Relaxed structures: Pnma YFeO3(001) on F-43m GaN(110)

1 cell of YFeO3(001) on 3 of GaN(110), with [100] along [1-1-2]; the film is strained by +2.9% and −1.5% in the plane and −0.6% along its normal. The learned potential PET-MAD placed the film on the substrate, for up to three pairs of terminations. DFT then relaxed up to 6 Å on each side of the interface, with the rest of the substrate held and the rest of the film rigid, and the same atoms of each slab alone.

The interface (18 Fe, 36 Ga, 36 N, 54 O and 18 Y atoms), relaxed in r2SCAN+rVV10:
162
Lattice="3.1795 4.4965 0 -6.359 4.4965 0 0 0 56" pbc="T T F"
N -3.177 3.362 7.321
N 0.003 3.362 7.321
N -3.177 7.858 7.321
Ga -1.588 2.466 7.549
Ga 1.592 2.466 7.549
Ga -1.588 6.962 7.549
Ga 0.002 0.015 8.879
Ga -3.177 4.512 8.879
Ga 0.002 4.512 8.879
N -4.768 5.612 8.919
N -1.588 5.612 8.919
N 1.591 5.612 8.919
Ga -1.589 2.258 10.53
Ga 1.591 2.258 10.53
N -3.179 3.382 10.503
N 0.001 3.382 10.503
Ga -1.589 6.754 10.53
N -3.179 7.878 10.503
Ga 0 0 12.096
N -1.59 1.124 12.096
Ga -3.179 4.497 12.096
Ga 0 4.497 12.096
N -4.769 5.621 12.096
N -1.59 5.621 12.096
Ga -1.59 2.248 13.686
Ga 1.59 2.248 13.686
N -3.179 3.372 13.686
N 0 3.372 13.686
Ga -1.59 6.745 13.686
N -3.179 7.869 13.686
Ga 0 0 15.276
N -1.59 1.124 15.276
Ga -3.179 4.497 15.276
Ga 0 4.497 15.276
N -4.769 5.621 15.276
N -1.59 5.621 15.276
Ga -1.59 2.248 16.866
Ga 1.59 2.248 16.866
N -3.179 3.372 16.866
N 0 3.372 16.866
Ga -1.59 6.745 16.866
N -3.179 7.869 16.866
Ga 0 0 18.455
N -1.59 1.124 18.455
Ga -3.179 4.497 18.455
Ga 0 4.497 18.455
N -4.769 5.621 18.455
N -1.59 5.621 18.455
Ga 1.586 2.245 20.041
N -3.177 3.359 20.019
N -0.001 3.37 20.034
Ga -1.592 6.744 20.044
N -3.183 7.861 20.033
Ga -1.585 2.241 20.052
Ga -3.18 4.496 21.575
Ga -0.004 4.506 21.602
N -4.777 5.612 21.619
N -1.594 5.624 21.641
Ga -3.178 8.979 21.615
N -1.581 1.118 21.653
N -3.156 3.335 23.129
Ga 1.551 2.245 23.232
N -0.013 3.394 23.181
N -3.195 7.822 23.187
Ga -1.563 2.236 23.272
Ga -1.581 6.748 23.255
Ga -3.181 4.603 24.548
Ga 0.024 4.598 24.687
N -4.801 5.569 24.738
Ga -3.19 8.976 24.71
N -1.556 1.138 24.927
N -1.592 5.651 24.917
O 0.309 3.341 26.098
O -3.402 3.594 26.066
O -3.258 7.852 26.313
Fe -1.523 6.849 26.783
Y -1.611 2.879 26.972
Y -4.614 5.883 27.019
Fe 1.509 4.441 27.097
O 0.061 5.761 27.565
O -0.344 1.135 27.957
O -4.461 3.875 28.217
O -2.672 6.033 28.342
O 1.299 3.292 28.617
O -1.533 3.52 29.085
Y -3.016 8.071 29.522
Fe -3.27 4.479 29.558
Fe -0.049 2.205 29.676
Y -0.306 5.325 29.727
O -4.983 5.458 30.233
O -1.419 1.139 30.627
O -3.849 2.858 30.652
O 0.182 3.4 31.227
O -2.276 5.145 31.174
O -3.381 7.706 31.681
Y -1.876 3.076 32.14
Fe 1.514 4.497 32.244
Fe -1.665 6.745 32.244
Y -4.633 5.918 32.347
O 0.05 5.782 32.805
O -0.339 1.13 33.247
O -4.237 3.846 33.255
O -2.646 6.095 33.845
O 1.251 3.376 33.852
O -1.54 3.533 34.292
Y -3.043 8.166 34.752
Fe -0.076 2.248 34.856
Fe -3.255 4.497 34.856
Y -0.286 5.324 34.956
O -4.969 5.458 35.418
O -1.401 1.119 35.856
O -3.862 2.899 35.865
O 0.188 3.369 36.463
O -2.272 5.147 36.456
O -3.381 7.706 36.903
Y -1.876 3.076 37.362
Fe 1.514 4.497 37.466
Fe -1.665 6.745 37.466
Y -4.633 5.918 37.569
O 0.05 5.782 38.027
O -0.339 1.13 38.469
O -4.237 3.846 38.477
O 1.251 3.376 39.074
O -2.646 6.095 39.067
O -1.54 3.533 39.514
Y -3.043 8.166 39.974
Fe -0.076 2.248 40.078
Fe -3.255 4.497 40.078
Y -0.286 5.324 40.178
O -4.969 5.458 40.64
O -1.401 1.119 41.078
O -3.862 2.899 41.087
O 0.188 3.369 41.685
O -2.272 5.147 41.678
O -3.381 7.706 42.125
Y -1.876 3.076 42.584
Fe 1.514 4.497 42.688
Fe -1.665 6.745 42.688
Y -4.633 5.918 42.791
O 0.05 5.782 43.249
O -0.339 1.13 43.691
O -4.237 3.846 43.699
O 1.263 3.334 44.264
O -2.681 6.11 44.261
O -1.533 3.561 44.751
Y -3.049 8.158 45.177
Fe -0.062 2.276 45.282
Fe -3.231 4.512 45.285
Y -0.275 5.327 45.452
O -4.964 5.439 45.833
O -1.33 1.099 46.158
O -3.902 2.921 46.166
O 0.253 3.404 46.904
O -2.27 5.191 46.917
O -3.432 7.615 47.592
Fe 1.592 4.633 47.798
Fe -1.552 6.851 47.801
Y -1.864 3.077 47.904
Y -4.766 5.715 47.972
O 0.019 5.735 48.217
O -0.467 1.361 48.714
O -3.954 3.816 48.72

The strained slab of Pnma YFeO3(001) alone (18 Fe, 54 O and 18 Y atoms), relaxed in r2SCAN+rVV10:
90
Lattice="3.1795 4.4965 0 -6.359 4.4965 0 0 0 35.84" pbc="T T F"
O 0.31 3.095 6.657
O -2.583 5.141 6.658
O -3.343 7.742 7.135
Y -1.76 3.237 7.395
Fe 1.445 4.345 7.537
Y -4.651 5.895 7.466
Fe -1.784 6.627 7.538
O 0.101 5.869 7.776
O -0.366 1.087 8.468
O -4.252 3.835 8.47
O 1.206 3.412 9.199
O -2.583 6.093 9.201
O -1.528 3.567 9.503
Y -3.038 8.178 9.934
Fe -0.085 2.221 10.091
Fe -3.277 4.478 10.089
Y -0.281 5.329 10.178
O -4.971 5.441 10.649
O -1.421 1.171 11.095
O -3.823 2.868 11.098
O 0.168 3.403 11.687
O -2.251 5.112 11.689
O -3.384 7.7 12.128
Y -1.879 3.07 12.587
Fe 1.511 4.491 12.691
Fe -1.668 6.739 12.691
Y -4.636 5.912 12.795
O 0.047 5.776 13.252
O -0.343 1.124 13.694
O -4.24 3.84 13.702
O 1.247 3.371 14.299
O -2.649 6.089 14.292
O -1.544 3.527 14.74
Y -3.047 8.16 15.199
Fe -0.079 2.242 15.303
Fe -3.258 4.492 15.303
Y -0.29 5.319 15.404
O -4.973 5.452 15.865
O -1.404 1.113 16.304
O -3.866 2.893 16.313
O 0.185 3.363 16.91
O -2.275 5.142 16.903
O -3.384 7.7 17.35
Y -1.879 3.07 17.809
Fe 1.511 4.491 17.913
Fe -1.668 6.739 17.913
Y -4.636 5.912 18.017
O 0.047 5.776 18.474
O -0.343 1.124 18.916
O -4.24 3.84 18.924
O 1.247 3.371 19.521
O -2.649 6.089 19.514
O -1.544 3.527 19.962
Y -3.047 8.16 20.421
Fe -0.079 2.242 20.525
Fe -3.258 4.492 20.525
Y -0.29 5.319 20.626
O -4.973 5.452 21.087
O -1.404 1.113 21.526
O -3.866 2.893 21.535
O 0.185 3.363 22.132
O -2.275 5.142 22.125
O -3.384 7.7 22.572
Y -1.879 3.07 23.031
Fe 1.511 4.491 23.135
Fe -1.668 6.739 23.135
Y -4.636 5.912 23.239
O 0.047 5.776 23.696
O -0.343 1.124 24.138
O -4.24 3.84 24.146
O 1.259 3.328 24.711
O -2.685 6.104 24.709
O -1.537 3.555 25.198
Y -3.052 8.152 25.624
Fe -0.066 2.27 25.729
Fe -3.234 4.506 25.732
Y -0.279 5.321 25.9
O -4.967 5.433 26.28
O -1.333 1.093 26.605
O -3.906 2.915 26.614
O 0.25 3.398 27.352
O -2.274 5.186 27.364
O -3.436 7.609 28.039
Fe 1.588 4.627 28.246
Fe -1.555 6.846 28.248
Y -1.868 3.071 28.351
Y -4.77 5.709 28.419
O 0.015 5.73 28.664
O -0.471 1.355 29.162
O -3.958 3.81 29.167
